Relaxed structures from a DFT study of these cases:
- (cyclopentadienyl)trimethoxohafnium adsorbed on a full inhibitor layer of bis(dimethylamino)dimethylsilane (bound by SiMe2(NMe2)2 → SiC6H17N2* + ½ H2; 1.9 per nm²) on bare Ru(0001)
- the reaction HfCp(OMe)3 → C8H13HfO3* + H* (by C-H scission; HfCp(OMe)3 = (cyclopentadienyl)trimethoxohafnium) at a full inhibitor layer of bis(dimethylamino)dimethylsilane (bound by SiMe2(NMe2)2 → SiC6H17N2* + ½ H2; 1.9 per nm²) on bare Ru(0001)
- the reaction HfCp(OMe)3 → Hf(C5H5)(OMe)2* + OMe* (HfCp(OMe)3 = (cyclopentadienyl)trimethoxohafnium) at a full inhibitor layer of bis(dimethylamino)dimethylsilane (bound by SiMe2(NMe2)2 → SiC6H17N2* + ½ H2; 1.9 per nm²) on bare Ru(0001)
- the reaction [C6H17N2Si]* + HfCp(OMe)3 → OMe* + [C6H17N2Si]Hf(C5H5)(OMe)2* (HfCp(OMe)3 = (cyclopentadienyl)trimethoxohafnium) at a full inhibitor layer of bis(dimethylamino)dimethylsilane (bound by SiMe2(NMe2)2 → SiC6H17N2* + ½ H2; 1.9 per nm²) on bare Ru(0001)
- (cyclopentadienyl)trimethoxohafnium adsorbed on a full inhibitor layer of bis(dimethylamino)dimethylsilane (bound by SiMe2(NMe2)2 → SiC6H17N2* + ½ H2; 1.9 per nm²), less one molecule per cell, on bare Ru(0001)
- the reaction HfCp(OMe)3 → C8H13HfO3* + H* (by C-H scission; HfCp(OMe)3 = (cyclopentadienyl)trimethoxohafnium) at a full inhibitor layer of bis(dimethylamino)dimethylsilane (bound by SiMe2(NMe2)2 → SiC6H17N2* + ½ H2; 1.9 per nm²), less one molecule per cell, on bare Ru(0001)

They can include metastable forms and reference structures, such as a clean host or a free molecule. Learned potentials proposed many of the starting structures, and made any amorphous part.

A slab (C26H65HfN6O3Ru100Si3), relaxed in r2SCAN+rVV10 with the first 50 atoms held:
204
Lattice="13.485 0 0 -6.7425 11.6784 0 0 0 30" pbc="T T F"
Ru 0 1.557 6
Ru 2.697 1.557 6
Ru 5.394 1.557 6
Ru 8.091 1.557 6
Ru 10.788 1.557 6
Ru -1.349 3.893 6
Ru 1.348 3.893 6
Ru 4.045 3.893 6
Ru 6.742 3.893 6
Ru 9.439 3.893 6
Ru -2.697 6.229 6
Ru 0 6.229 6
Ru 2.697 6.229 6
Ru 5.394 6.229 6
Ru 8.091 6.229 6
Ru -4.046 8.564 6
Ru -1.349 8.564 6
Ru 1.348 8.564 6
Ru 4.045 8.564 6
Ru 6.742 8.564 6
Ru -5.394 10.9 6
Ru -2.697 10.9 6
Ru 0 10.9 6
Ru 2.697 10.9 6
Ru 5.394 10.9 6
Ru 1.348 0.779 8.126
Ru 4.045 0.779 8.126
Ru 6.742 0.779 8.126
Ru 9.439 0.779 8.126
Ru 12.136 0.779 8.126
Ru 0 3.114 8.126
Ru 2.697 3.114 8.126
Ru 5.394 3.114 8.126
Ru 8.091 3.114 8.126
Ru 10.788 3.114 8.126
Ru -1.349 5.45 8.126
Ru 1.348 5.45 8.126
Ru 4.045 5.45 8.126
Ru 6.742 5.45 8.126
Ru 9.439 5.45 8.126
Ru -2.697 7.786 8.126
Ru 0 7.786 8.126
Ru 2.697 7.786 8.126
Ru 5.394 7.786 8.126
Ru 8.091 7.786 8.126
Ru -4.046 10.121 8.126
Ru -1.349 10.121 8.126
Ru 1.348 10.121 8.126
Ru 4.045 10.121 8.126
Ru 6.742 10.121 8.126
Ru 2.692 1.555 10.249
Ru 8.086 1.554 10.24
Ru 8.086 6.225 10.246
Ru -1.35 8.583 10.21
Ru -5.399 10.907 10.237
Ru 2.696 10.9 10.247
Ru 5.393 10.903 10.246
Ru -0.009 1.563 10.271
Ru 5.394 1.56 10.251
Ru 10.801 1.559 10.253
Ru -1.342 3.88 10.253
Ru 1.346 3.888 10.262
Ru 4.059 3.891 10.26
Ru 6.731 3.899 10.272
Ru 9.445 3.89 10.252
Ru -2.702 6.225 10.252
Ru 0.004 6.232 10.254
Ru 2.705 6.221 10.251
Ru 5.397 6.219 10.252
Ru -4.05 8.564 10.251
Ru 1.347 8.561 10.262
Ru 4.042 8.565 10.259
Ru 6.741 8.568 10.252
Ru -2.683 10.901 10.253
Ru -0.013 10.895 10.255
Ru 4.045 0.746 12.289
Ru 6.746 0.733 12.291
Ru 1.393 0.775 12.284
Ru 9.398 0.762 12.268
Ru 2.683 3.094 12.277
Ru 8.101 3.103 12.266
Ru 10.739 3.115 12.346
Ru -1.356 5.438 12.278
Ru 1.354 5.474 12.277
Ru 9.444 5.467 12.278
Ru -2.715 7.786 12.314
Ru 0 7.786 12.325
Ru 2.681 7.797 12.298
Ru 5.382 7.825 12.276
Ru 8.112 7.818 12.277
Ru -4.086 10.148 12.286
Ru 1.383 10.134 12.307
Ru 4.027 10.085 12.291
Ru 6.76 10.096 12.283
Ru 12.134 0.737 12.367
Ru 0.022 3.133 12.408
Ru 5.409 3.089 12.377
Ru 4.019 5.466 12.357
Ru 6.776 5.487 12.376
Ru -1.351 10.117 12.41
C -1.422 8.635 13.965
H -2.365 7.926 14.105
H -0.531 7.879 14.127
C 10.433 3.021 14.477
H -1.376 5.067 14.535
C 3.881 5.587 14.51
N 12.138 0.59 14.63
N 6.809 5.734 14.64
H 5.721 7.582 14.595
H 0.755 0.292 14.688
H 3.38 2.84 14.657
N 5.47 3.067 14.653
N -0.163 3.316 14.737
H 7.49 7.735 14.665
H 4.24 10.504 14.676
H 10.032 0.308 14.844
H 6.451 1.232 14.845
H 4.295 1.337 14.843
H 9.557 2.434 14.771
H 7.54 2.612 14.771
H 0.361 5.36 14.806
H 8.896 5.914 14.809
H 3.825 6.633 14.83
H -3.719 10.218 14.831
H 6.529 10.503 14.805
H 10.304 4.022 14.897
H 2.968 5.114 14.88
C 6.632 7.15 15.03
H 1.756 10.026 15.045
C 4.249 2.393 15.132
H 8.284 4.278 15.075
C -0.483 4.717 15.079
C 4.229 11.507 15.13
C 6.589 11.554 15.126
H 1.445 2.02 15.201
C 6.591 2.269 15.176
Si 11.928 2.282 15.18
Si 5.377 4.794 15.172
H 1.804 3.744 15.272
C 8.082 5.325 15.258
C 1.053 2.99 15.496
H 0.548 11.173 15.637
H 2.851 0.038 15.736
H 1.635 7.7 15.733
Si -1.352 9.13 15.785
C -3.546 10.678 15.813
C 1.14 10.302 15.921
H 4.122 8.785 15.993
H 6.591 7.264 16.12
H 4.152 2.452 16.228
H -0.677 4.833 16.157
N -2.134 10.631 16.16
H 4.278 11.388 16.221
H 6.65 11.566 16.223
H 6.624 2.283 16.276
H 8.072 5.518 16.34
N 0.276 9.217 16.332
H -1.945 6.751 16.408
H 0.868 3.005 16.579
H -3.299 7.861 16.583
C 1.009 7.993 16.593
H -4.181 10.171 16.556
C -2.219 7.758 16.732
H 1.822 10.593 16.734
H 0.324 7.171 16.806
C 11.881 2.195 17.07
C 5.47 4.765 17.063
C 4.283 8.664 17.07
H 4.123 7.606 17.311
H 10.892 1.845 17.379
H 5.618 5.782 17.439
O 5.565 9.085 17.429
H 4.533 0.568 17.498
H -0.864 1.524 17.512
H -1.467 3.184 17.515
H 6.277 4.149 17.468
H 4.529 4.404 17.487
H 1.662 8.108 17.466
C -1.899 11.194 17.479
H 3.522 9.254 17.592
H -0.84 11.143 17.733
H 1.895 0.965 17.792
H -2.028 7.839 17.806
H 9.505 6.371 18.348
H -2.469 10.673 18.268
O -5.734 10.94 18.501
O 8.102 7.847 18.581
C 1.571 0.513 18.737
H 7.918 5.82 18.921
Hf 6.835 9.282 18.875
C 8.655 6.63 18.987
H 0.847 1.19 19.208
H 2.448 0.437 19.389
H 4.149 7.988 19.944
H 9.013 6.684 20.023
H 4.292 10.664 20.121
C 4.959 8.551 20.384
C 5.035 9.964 20.475
C 6.142 8.013 20.932
H 6.398 6.965 20.986
C 6.263 10.294 21.093
H 6.626 11.292 21.289
C 6.955 9.091 21.365
H 7.934 9.007 21.814

A slab (C26H65HfN6O3Ru100Si3), relaxed in r2SCAN+rVV10 with the first 50 atoms held:
204
Lattice="13.485 0 0 -6.7425 11.6784 0 0 0 30" pbc="T T F"
Ru 0 1.557 6
Ru 2.697 1.557 6
Ru 5.394 1.557 6
Ru 8.091 1.557 6
Ru 10.788 1.557 6
Ru -1.349 3.893 6
Ru 1.348 3.893 6
Ru 4.045 3.893 6
Ru 6.742 3.893 6
Ru 9.439 3.893 6
Ru -2.697 6.229 6
Ru 0 6.229 6
Ru 2.697 6.229 6
Ru 5.394 6.229 6
Ru 8.091 6.229 6
Ru -4.046 8.564 6
Ru -1.349 8.564 6
Ru 1.348 8.564 6
Ru 4.045 8.564 6
Ru 6.742 8.564 6
Ru -5.394 10.9 6
Ru -2.697 10.9 6
Ru 0 10.9 6
Ru 2.697 10.9 6
Ru 5.394 10.9 6
Ru 1.348 0.779 8.126
Ru 4.045 0.779 8.126
Ru 6.742 0.779 8.126
Ru 9.439 0.779 8.126
Ru 12.136 0.779 8.126
Ru 0 3.114 8.126
Ru 2.697 3.114 8.126
Ru 5.394 3.114 8.126
Ru 8.091 3.114 8.126
Ru 10.788 3.114 8.126
Ru -1.349 5.45 8.126
Ru 1.348 5.45 8.126
Ru 4.045 5.45 8.126
Ru 6.742 5.45 8.126
Ru 9.439 5.45 8.126
Ru -2.697 7.786 8.126
Ru 0 7.786 8.126
Ru 2.697 7.786 8.126
Ru 5.394 7.786 8.126
Ru 8.091 7.786 8.126
Ru -4.046 10.121 8.126
Ru -1.349 10.121 8.126
Ru 1.348 10.121 8.126
Ru 4.045 10.121 8.126
Ru 6.742 10.121 8.126
Ru 2.692 1.556 10.248
Ru 5.394 1.56 10.25
Ru 8.086 1.554 10.239
Ru 2.705 6.221 10.249
Ru 8.086 6.225 10.247
Ru -1.349 8.583 10.211
Ru -5.4 10.907 10.237
Ru 2.697 10.901 10.245
Ru 5.393 10.904 10.246
Ru -0.009 1.563 10.273
Ru 10.801 1.558 10.253
Ru -1.341 3.88 10.252
Ru 1.346 3.887 10.263
Ru 4.058 3.891 10.26
Ru 6.73 3.898 10.273
Ru 9.444 3.891 10.251
Ru -2.701 6.226 10.251
Ru 0.004 6.232 10.254
Ru 5.398 6.219 10.252
Ru -4.05 8.564 10.251
Ru 1.347 8.56 10.261
Ru 4.042 8.565 10.258
Ru 6.742 8.568 10.251
Ru -2.683 10.9 10.253
Ru -0.014 10.895 10.253
Ru 4.045 0.747 12.289
Ru 6.746 0.732 12.289
Ru 1.393 0.776 12.284
Ru 9.398 0.761 12.268
Ru 2.682 3.091 12.277
Ru 8.101 3.103 12.266
Ru 10.739 3.116 12.345
Ru -1.355 5.439 12.277
Ru 1.354 5.474 12.276
Ru 9.445 5.466 12.278
Ru -2.714 7.787 12.314
Ru 0.001 7.788 12.327
Ru 2.681 7.798 12.297
Ru 5.381 7.825 12.276
Ru 8.113 7.819 12.277
Ru -4.087 10.148 12.287
Ru 1.383 10.134 12.303
Ru 4.026 10.085 12.29
Ru 6.761 10.099 12.283
Ru 12.132 0.736 12.37
Ru 0.021 3.134 12.41
Ru 5.407 3.088 12.379
Ru 4.019 5.465 12.355
Ru 6.777 5.487 12.377
Ru -1.35 10.118 12.413
C -1.422 8.642 13.969
H -2.361 7.926 14.104
H -0.525 7.892 14.132
C 10.431 3.033 14.476
H -1.371 5.073 14.544
C 3.874 5.577 14.507
N 12.121 0.592 14.634
N 6.803 5.737 14.637
H 5.698 7.575 14.569
H 0.735 0.277 14.713
H 7.554 2.642 14.741
H 3.39 2.803 14.683
N 5.477 3.064 14.653
N -0.163 3.318 14.731
H 7.467 7.744 14.654
H 4.207 10.516 14.68
H 10.01 0.328 14.837
H 6.49 1.245 14.843
H 9.553 2.451 14.774
H 0.366 5.361 14.809
H 8.888 5.932 14.818
H 3.806 6.621 14.832
H -3.751 10.218 14.843
H 6.496 10.497 14.821
H 4.332 1.317 14.869
H 10.306 4.037 14.889
H 2.965 5.093 14.873
C 6.611 7.155 15.014
H 8.286 4.298 15.113
C -0.477 4.719 15.082
H 1.763 10.011 15.138
C 4.202 11.52 15.129
C 6.561 11.547 15.142
H 1.436 2.01 15.195
C 6.617 2.286 15.164
Si 11.925 2.289 15.176
C 4.272 2.375 15.15
H 1.811 3.731 15.25
Si 5.374 4.792 15.168
C 8.075 5.346 15.271
C 1.055 2.985 15.485
H 0.518 11.155 15.647
H 2.825 0.039 15.749
Si -1.379 9.125 15.797
C -3.577 10.677 15.825
H 1.626 7.693 15.87
H 4.127 8.734 15.952
C 1.108 10.3 15.978
H 6.557 7.277 16.103
H 4.19 2.441 16.247
H -0.664 4.827 16.162
N -2.166 10.624 16.173
H 4.244 11.406 16.221
H 6.609 11.559 16.239
H 6.667 2.31 16.263
H 8.053 5.561 16.348
H -1.969 6.74 16.397
N 0.237 9.215 16.377
H -3.336 7.837 16.548
H 0.875 3.011 16.569
H -4.215 10.172 16.568
C -2.258 7.743 16.719
C 0.965 8.004 16.696
H 1.747 10.62 16.815
H 0.278 7.183 16.905
C 4.253 8.644 17.036
C 11.88 2.215 17.066
C 5.467 4.77 17.06
H 4.051 7.599 17.307
H 10.898 1.852 17.379
H 5.626 5.788 17.431
O 5.537 9.037 17.419
H 4.484 0.557 17.512
H -0.852 1.563 17.516
H -1.486 3.21 17.502
H 6.27 4.149 17.466
H 4.524 4.419 17.486
H 3.495 9.273 17.515
C -1.932 11.188 17.491
H 1.585 8.147 17.591
H -0.871 11.152 17.74
H 1.739 0.944 17.814
H -2.091 7.823 17.797
H 9.454 6.321 18.312
H -2.49 10.659 18.283
O -5.781 10.877 18.549
O 8.06 7.795 18.599
C 1.511 0.458 18.77
Hf 6.78 9.219 18.89
H 7.909 5.776 18.995
C 8.644 6.591 18.996
H 2.443 0.388 19.341
H 0.815 1.103 19.322
H 9.067 6.669 20.006
H 4.295 7.586 19.966
H 4.005 10.255 19.965
C 4.987 8.299 20.39
C 4.834 9.709 20.389
C 6.217 7.995 21.013
C 5.97 10.272 21.013
H 6.632 7.007 21.148
H 6.163 11.325 21.146
C 6.833 9.214 21.389
H 7.793 9.319 21.872

A slab (C18H51N6Ru100Si3), relaxed in r2SCAN+rVV10 with the first 50 atoms held:
178
Lattice="13.485 0 0 -6.7425 11.6784 0 0 0 25" pbc="T T F"
Ru 0 1.557 6
Ru 2.697 1.557 6
Ru 5.394 1.557 6
Ru 8.091 1.557 6
Ru 10.788 1.557 6
Ru -1.349 3.893 6
Ru 1.348 3.893 6
Ru 4.045 3.893 6
Ru 6.742 3.893 6
Ru 9.439 3.893 6
Ru -2.697 6.229 6
Ru 0 6.229 6
Ru 2.697 6.229 6
Ru 5.394 6.229 6
Ru 8.091 6.229 6
Ru -4.046 8.564 6
Ru -1.349 8.564 6
Ru 1.348 8.564 6
Ru 4.045 8.564 6
Ru 6.742 8.564 6
Ru -5.394 10.9 6
Ru -2.697 10.9 6
Ru 0 10.9 6
Ru 2.697 10.9 6
Ru 5.394 10.9 6
Ru 1.348 0.779 8.126
Ru 4.045 0.779 8.126
Ru 6.742 0.779 8.126
Ru 9.439 0.779 8.126
Ru 12.136 0.779 8.126
Ru 0 3.114 8.126
Ru 2.697 3.114 8.126
Ru 5.394 3.114 8.126
Ru 8.091 3.114 8.126
Ru 10.788 3.114 8.126
Ru -1.349 5.45 8.126
Ru 1.348 5.45 8.126
Ru 4.045 5.45 8.126
Ru 6.742 5.45 8.126
Ru 9.439 5.45 8.126
Ru -2.697 7.786 8.126
Ru 0 7.786 8.126
Ru 2.697 7.786 8.126
Ru 5.394 7.786 8.126
Ru 8.091 7.786 8.126
Ru -4.046 10.121 8.126
Ru -1.349 10.121 8.126
Ru 1.348 10.121 8.126
Ru 4.045 10.121 8.126
Ru 6.742 10.121 8.126
Ru 5.393 1.565 10.244
Ru 8.087 1.557 10.239
Ru -1.335 8.559 10.219
Ru 1.339 8.554 10.248
Ru -5.395 10.902 10.24
Ru 2.697 10.9 10.241
Ru 5.393 10.902 10.244
Ru -0.011 1.556 10.269
Ru 2.694 1.559 10.251
Ru 10.801 1.559 10.251
Ru -1.342 3.88 10.254
Ru 1.343 3.889 10.257
Ru 4.057 3.892 10.261
Ru 6.728 3.903 10.274
Ru 9.445 3.892 10.255
Ru -2.697 6.227 10.265
Ru 0 6.239 10.258
Ru 2.7 6.223 10.254
Ru 5.399 6.219 10.25
Ru 8.086 6.225 10.254
Ru -4.043 8.559 10.251
Ru 4.042 8.565 10.254
Ru 6.746 8.566 10.251
Ru -2.692 10.907 10.252
Ru -0.004 10.9 10.254
Ru 6.758 0.748 12.278
Ru 1.391 0.762 12.284
Ru 4.03 0.765 12.291
Ru 9.397 0.756 12.265
Ru 2.687 3.089 12.274
Ru 8.102 3.114 12.267
Ru -1.36 5.445 12.288
Ru 1.341 5.49 12.28
Ru 4.012 5.456 12.344
Ru 9.44 5.469 12.287
Ru -2.694 7.785 12.334
Ru 2.661 7.798 12.292
Ru 5.381 7.822 12.275
Ru 8.124 7.82 12.279
Ru -4.088 10.147 12.289
Ru -1.344 10.13 12.324
Ru 1.376 10.142 12.29
Ru 4.024 10.083 12.279
Ru 6.764 10.098 12.282
Ru 12.124 0.721 12.375
Ru 0.021 3.107 12.387
Ru 5.402 3.087 12.379
Ru 10.744 3.117 12.351
Ru 6.77 5.496 12.389
Ru -0.015 7.8 12.41
C -1.263 8.571 14.03
H -2.347 8.16 14.17
H -1.462 9.714 14.156
C 10.469 3.054 14.489
H -1.203 4.993 14.516
C 3.811 5.457 14.485
H 5.449 7.523 14.492
N 12.038 0.536 14.648
H 7.676 2.957 14.565
N 5.572 3.049 14.65
N -0.096 3.185 14.67
N 6.713 5.794 14.679
H 7.191 7.852 14.696
H 4.058 10.5 14.701
H 0.634 0.104 14.819
H 9.906 0.347 14.76
H 4.577 1.199 14.823
H 6.876 1.401 14.757
H 9.583 2.493 14.799
H 2.932 4.902 14.816
H 0.539 5.207 14.794
H 6.313 10.387 14.83
H 3.536 2.612 14.947
H 10.37 4.063 14.902
H 8.755 6.218 14.924
H 3.665 6.475 14.856
H 1.46 1.791 15.044
C -0.329 4.591 15.049
C 6.368 7.197 15.006
H 1.55 9.304 14.969
C 6.847 2.452 15.066
H 1.912 3.488 15.087
C 4.069 11.521 15.111
C 4.502 2.214 15.231
Si 11.943 2.25 15.172
H 8.338 4.534 15.237
Si 5.335 4.755 15.179
H -0.357 11.021 15.237
C 6.419 11.42 15.187
C 1.135 2.779 15.363
C 8.001 5.554 15.364
H 2.784 8.129 15.369
H -2.33 6.284 15.741
Si -0.78 8.217 15.832
C 1.878 8.614 15.755
H -0.514 4.687 16.127
H 6.209 7.328 16.087
N 0.843 7.643 16.061
H 6.999 2.506 16.155
H 4.049 11.45 16.209
H 4.584 2.164 16.326
C -0.441 10.952 16.325
H 6.41 11.411 16.286
H 7.918 5.776 16.437
H 1.015 2.809 16.455
C -2.04 7.005 16.506
H 2.165 9.204 16.643
H 5.685 0.112 16.67
N -1.039 9.696 16.724
H 0.569 11.096 16.745
H 2.107 6.156 16.844
H -2.935 7.584 16.751
C 11.931 2.221 17.06
C 5.358 4.718 17.065
C 1.25 6.774 17.146
H 10.977 1.805 17.398
H 4.448 4.242 17.438
H 0.444 6.103 17.439
H -1.741 6.457 17.401
H -0.754 1.645 17.53
H -1.507 3.239 17.458
H 6.211 4.197 17.506
H 5.357 5.738 17.46
H 1.556 7.342 18.04
C -1.102 9.599 18.17
H -1.585 8.672 18.481
H -0.105 9.638 18.641
H -1.686 10.432 18.581

A slab (C26H65HfN6O3Ru100Si3), relaxed in r2SCAN+rVV10 with the first 50 atoms held:
204
Lattice="13.485 0 0 -6.7425 11.6784 0 0 0 30" pbc="T T F"
Ru 0 1.557 6
Ru 2.697 1.557 6
Ru 5.394 1.557 6
Ru 8.091 1.557 6
Ru 10.788 1.557 6
Ru -1.349 3.893 6
Ru 1.348 3.893 6
Ru 4.045 3.893 6
Ru 6.742 3.893 6
Ru 9.439 3.893 6
Ru -2.697 6.229 6
Ru 0 6.229 6
Ru 2.697 6.229 6
Ru 5.394 6.229 6
Ru 8.091 6.229 6
Ru -4.046 8.564 6
Ru -1.349 8.564 6
Ru 1.348 8.564 6
Ru 4.045 8.564 6
Ru 6.742 8.564 6
Ru -5.394 10.9 6
Ru -2.697 10.9 6
Ru 0 10.9 6
Ru 2.697 10.9 6
Ru 5.394 10.9 6
Ru 1.348 0.779 8.126
Ru 4.045 0.779 8.126
Ru 6.742 0.779 8.126
Ru 9.439 0.779 8.126
Ru 12.136 0.779 8.126
Ru 0 3.114 8.126
Ru 2.697 3.114 8.126
Ru 5.394 3.114 8.126
Ru 8.091 3.114 8.126
Ru 10.788 3.114 8.126
Ru -1.349 5.45 8.126
Ru 1.348 5.45 8.126
Ru 4.045 5.45 8.126
Ru 6.742 5.45 8.126
Ru 9.439 5.45 8.126
Ru -2.697 7.786 8.126
Ru 0 7.786 8.126
Ru 2.697 7.786 8.126
Ru 5.394 7.786 8.126
Ru 8.091 7.786 8.126
Ru -4.046 10.121 8.126
Ru -1.349 10.121 8.126
Ru 1.348 10.121 8.126
Ru 4.045 10.121 8.126
Ru 6.742 10.121 8.126
Ru 2.701 1.552 10.233
Ru 8.091 1.555 10.235
Ru 1.339 3.892 10.246
Ru -2.711 6.225 10.246
Ru 5.396 6.214 10.248
Ru -1.337 8.569 10.239
Ru 1.352 8.563 10.224
Ru 4.042 8.556 10.249
Ru 6.749 8.563 10.242
Ru -5.391 10.904 10.243
Ru 0.003 10.891 10.248
Ru 2.689 10.895 10.234
Ru 5.39 10.901 10.246
Ru -0.02 1.558 10.268
Ru 5.391 1.558 10.251
Ru 10.795 1.557 10.252
Ru -1.349 3.881 10.272
Ru 4.064 3.893 10.265
Ru 6.729 3.9 10.272
Ru 9.445 3.891 10.252
Ru 0.011 6.24 10.261
Ru 2.698 6.224 10.259
Ru 8.087 6.228 10.269
Ru -4.054 8.586 10.264
Ru -2.711 10.895 10.255
Ru 6.757 0.735 12.264
Ru 1.366 0.785 12.29
Ru 4.048 0.762 12.287
Ru 9.396 0.752 12.268
Ru 2.708 3.091 12.256
Ru 8.106 3.109 12.262
Ru 1.363 5.447 12.282
Ru -1.34 5.476 12.287
Ru 9.422 5.451 12.283
Ru -2.69 7.783 12.289
Ru 2.677 7.8 12.297
Ru 5.385 7.812 12.274
Ru 8.095 7.796 12.281
Ru 1.342 10.116 12.287
Ru 4.037 10.072 12.266
Ru 6.688 10.077 12.296
Ru -1.337 10.157 12.29
Ru 12.086 0.722 12.378
Ru 0.016 3.091 12.353
Ru 5.414 3.06 12.385
Ru 10.76 3.133 12.362
Ru 4.023 5.432 12.357
Ru 6.765 5.496 12.394
Ru -0.027 7.778 12.375
Ru -4.016 10.117 12.531
H -5.47 10.911 13.289
C -1.173 7.215 14.111
H -1.363 6.103 14.229
H -2.225 7.637 14.246
H 9.678 0.863 14.485
H 1.265 1.101 14.469
H 2.182 2.602 14.544
H 7.823 2.936 14.456
C 10.691 3.317 14.515
C 3.837 5.182 14.494
N 0.125 2.905 14.59
H 5.286 7.355 14.582
H -1.359 10.181 14.6
N 11.795 0.582 14.681
H 7.087 1.35 14.748
N 5.714 2.949 14.673
H 3.076 4.438 14.746
H 1.112 4.781 14.697
N 6.707 5.76 14.701
H 2.705 7.749 14.682
H 6.986 7.854 14.742
C -3.96 9.76 14.673
H 3.469 10.855 14.706
H 4.627 1.131 14.784
H 10.8 4.359 14.839
C 1.293 2.096 14.933
H 9.747 2.965 14.942
H 3.499 6.113 14.946
H 8.709 6.348 14.942
H -4.851 9.142 14.851
H -3.088 9.158 14.936
H 5.685 10.276 14.946
C 10.398 0.213 15.008
C 7.036 2.413 15.016
C 6.243 7.119 15.068
H 1.613 9.026 15.145
H 0.259 10.649 15.148
Si 12.033 2.288 15.177
C 0.338 4.215 15.226
Si 5.41 4.632 15.203
H 8.447 4.622 15.155
H -0.578 4.79 15.191
C 4.732 2.068 15.345
H -6.537 11.46 15.283
H 3.761 2.546 15.404
C 8.021 5.598 15.355
C 5.887 11.261 15.386
C 2.128 8.149 15.542
C -0.747 10.356 15.495
O -4.001 10.854 15.6
Si -0.491 7.552 15.848
H 1.397 1.959 16.017
H -1.19 11.209 16.015
H 10.206 0.299 16.089
H 7.25 2.515 16.093
N 1.189 7.203 16.105
H 6.115 7.211 16.157
H 0.648 4.087 16.27
H 2.857 8.485 16.295
H 5.059 1.835 16.364
H 7.941 5.749 16.441
N -0.744 9.197 16.358
H 5.631 11.238 16.455
H 2.475 5.683 16.843
H -2.545 6.584 16.786
H -4.177 8.011 16.877
H -1.242 5.44 17.039
C 12.116 2.253 17.056
C 5.443 4.583 17.091
C -1.487 6.5 17.051
C 1.726 6.407 17.187
H 6.94 9.199 17.263
H -0.534 1.657 17.428
H 0.969 9.849 17.445
H 11.19 1.83 17.457
H -1.284 3.261 17.47
H 4.574 4.028 17.455
H 6.336 4.111 17.511
H 5.377 5.588 17.514
Hf -4.011 11.086 17.526
C -0.062 9.493 17.611
H 0.933 5.851 17.689
C -4.446 8.612 17.731
O 1.607 0.98 17.847
H 2.211 7.046 17.942
C 7.789 9.249 17.93
O 4.393 0.196 18.108
H -1.386 6.843 18.084
H 0.003 8.606 18.244
H -0.603 10.263 18.161
H 6.326 0.879 18.254
H 1.388 2.901 18.543
C 5.386 0.86 18.821
C -3.599 8.968 18.802
C 1.554 1.883 18.918
H -2.567 8.672 18.918
H 5.094 1.897 19.021
C -5.624 9.984 19.137
H 2.487 1.881 19.496
H 0.728 1.639 19.598
H 7.074 10.594 19.553
C -4.327 9.821 19.673
H 5.583 0.367 19.781
H -3.952 10.27 20.58
